Relaxed surfaces of BrLi2Cl (P4/mmm)

Miller indices refer to the conventional cell with roughly a = 3.7 Å, c = 5.3 Å. A slab's termination, or an adsorbate's site, needn't be the most stable one. Unless it was free, the lattice is the bulk crystal's, which may come from another functional.

A (110) slab (6 Br, 6 Cl and 12 Li atoms), relaxed in r2SCAN:
24
Lattice="5.2979 0 0 0 5.3152 0 0 0 27.3481" pbc="T T F"
Br 0 0 6.841
Li 0 2.658 7.105
Cl 2.649 2.658 7.115
Li 2.649 0 7.286
Li 0 0 9.576
Li 2.649 2.658 9.614
Cl 2.649 0 9.697
Br 0 2.658 9.693
Br 0 0 12.323
Li 2.649 0 12.419
Li 0 2.658 12.366
Cl 2.649 2.658 12.359
Li 2.649 2.658 14.929
Li 0 0 14.982
Cl 2.649 0 14.989
Br 0 2.658 15.025
Br 0 0 17.655
Li 2.649 0 17.734
Cl 2.649 2.658 17.651
Li 0 2.658 17.772
Li 2.649 2.658 20.062
Li 0 0 20.244
Cl 2.649 0 20.233
Br 0 2.658 20.508

A (001) slab (3 Br, 3 Cl and 6 Li atoms), relaxed in r2SCAN with the first 4 atoms held:
12
Lattice="3.7584 0 0 0 3.7584 0 0 0 27.3046" pbc="T T F"
Br 0 0 12.328
Li 1.879 1.879 12.328
Li 0 0 14.977
Cl 1.879 1.879 14.977
Br 0 0 6.961
Li 1.879 1.879 7.267
Li 0 0 9.615
Cl 1.879 1.879 9.7
Br 0 0 17.626
Li 1.879 1.879 17.697
Li 0 0 20.197
Cl 1.879 1.879 20.31

A (210) slab (14 Br, 14 Cl and 28 Li atoms), relaxed in r2SCAN:
56
Lattice="5.2979 0 0 0 16.8082 0 0 0 25.8258" pbc="T T F"
Cl 2.649 16.232 7.042
Li 0 16.32 7.158
Br 0 1.919 7.716
Br 0 10.236 7.699
Li 2.649 1.683 8.117
Li 2.649 10.378 8.258
Li 0 12.493 8.823
Cl 2.649 12.667 8.833
Li 0 4.217 8.863
Cl 2.649 4.183 8.861
Li 2.649 15.167 9.234
Br 0 6.696 9.426
Br 0 15.133 9.42
Li 2.649 6.522 9.804
Li 0 9.216 10.165
Li 0 0.892 10.341
Cl 2.649 9.145 10.302
Cl 2.649 0.836 10.405
Li 2.649 3.324 11.233
Br 0 3.349 11.286
Br 0 11.743 11.254
Li 2.649 11.981 11.285
Li 0 5.944 12.011
Li 0 14.302 12.036
Cl 2.649 5.89 12.137
Cl 2.649 14.321 12.094
Br 0 0 12.913
Li 2.649 0 12.913
Br 0 8.404 12.913
Li 2.649 8.404 12.913
Cl 2.649 2.487 13.732
Cl 2.649 10.919 13.688
Li 0 2.506 13.79
Li 0 10.864 13.815
Li 2.649 4.827 14.541
Br 0 13.459 14.539
Br 0 5.065 14.571
Li 2.649 13.484 14.593
Cl 2.649 15.972 15.421
Cl 2.649 7.663 15.524
Li 0 15.916 15.484
Li 0 7.593 15.661
Li 2.649 10.286 16.022
Br 0 1.676 16.406
Br 0 10.112 16.399
Li 2.649 1.641 16.591
Cl 2.649 4.141 16.993
Li 0 4.315 17.003
Li 0 12.591 16.963
Cl 2.649 12.625 16.964
Li 2.649 6.43 17.568
Li 2.649 15.125 17.709
Br 0 6.572 18.127
Br 0 14.89 18.11
Li 0 0.488 18.667
Cl 2.649 0.577 18.784

A (100) slab (8 Br, 8 Cl and 16 Li atoms), relaxed in r2SCAN:
32
Lattice="5.2979 0 0 0 7.5169 0 0 0 29.0937" pbc="T T F"
Br 0 0 6.992
Li 2.649 0 7.536
Li 0 1.694 8.94
Li 0 5.823 8.94
Cl 2.649 1.831 9.003
Cl 2.649 5.686 9.003
Br 0 3.758 10.634
Li 2.649 3.758 10.697
Br 0 0 10.877
Li 2.649 0 10.853
Li 0 1.918 12.668
Cl 2.649 1.894 12.681
Li 0 5.598 12.668
Cl 2.649 5.623 12.681
Br 0 3.758 14.521
Li 2.649 3.758 14.522
Br 0 0 14.573
Li 2.649 0 14.571
Li 0 1.84 16.426
Cl 2.649 1.864 16.413
Li 0 5.677 16.426
Cl 2.649 5.653 16.413
Br 0 3.758 18.217
Li 2.649 3.758 18.24
Li 2.649 0 18.397
Br 0 0 18.46
Cl 2.649 1.928 20.091
Cl 2.649 5.589 20.091
Li 0 2.065 20.154
Li 0 5.452 20.154
Li 2.649 3.758 21.558
Br 0 3.758 22.102
